Relaxed crystal structures

Mg2SiS4 (Pnma), no spin, relaxed in r2SCAN+rVV10:
{"group": "Pnma", "cell": {"a": 12.66, "b": 7.401, "c": 5.913}, "sites": [["Mg", "4a", 0, 0, 0], ["Mg", "4c", 0.2688, 0.25, 0.9919], ["Si", "4c", 0.0895, 0.25, 0.4057], ["S", "4c", 0.0921, 0.25, 0.7613], ["S", "4c", 0.4343, 0.25, 0.2392], ["S", "8d", 0.1665, 0.0234, 0.2527]]}

Na3AsS4 (I-43m), no spin, relaxed in r2SCAN+rVV10:
{"group": "I-43m", "cell": {"a": 6.989}, "sites": [["Na", "6b", 0, 0.5, 0.5], ["As", "2a", 0, 0, 0], ["S", "8c", 0.1802, 0.1802, 0.1802]]}

Na3PS4 (I-43m), no spin, relaxed in r2SCAN+rVV10:
{"group": "I-43m", "cell": {"a": 6.919}, "sites": [["Na", "6b", 0, 0.5, 0.5], ["P", "2a", 0, 0, 0], ["S", "8c", 0.172, 0.172, 0.172]]}

MgHg2S3 (Imm2), relaxed in PBE0:
{"group": "Imm2", "cell": {"a": 4.14, "b": 12.361, "c": 5.805}, "sites": [["Mg", "2a", 0, 0, 0], ["Hg", "4d", 0, 0.3351, 0.0043], ["S", "2b", 0, 0.5, 0.2713], ["S", "4d", 0, 0.1617, 0.245]]}
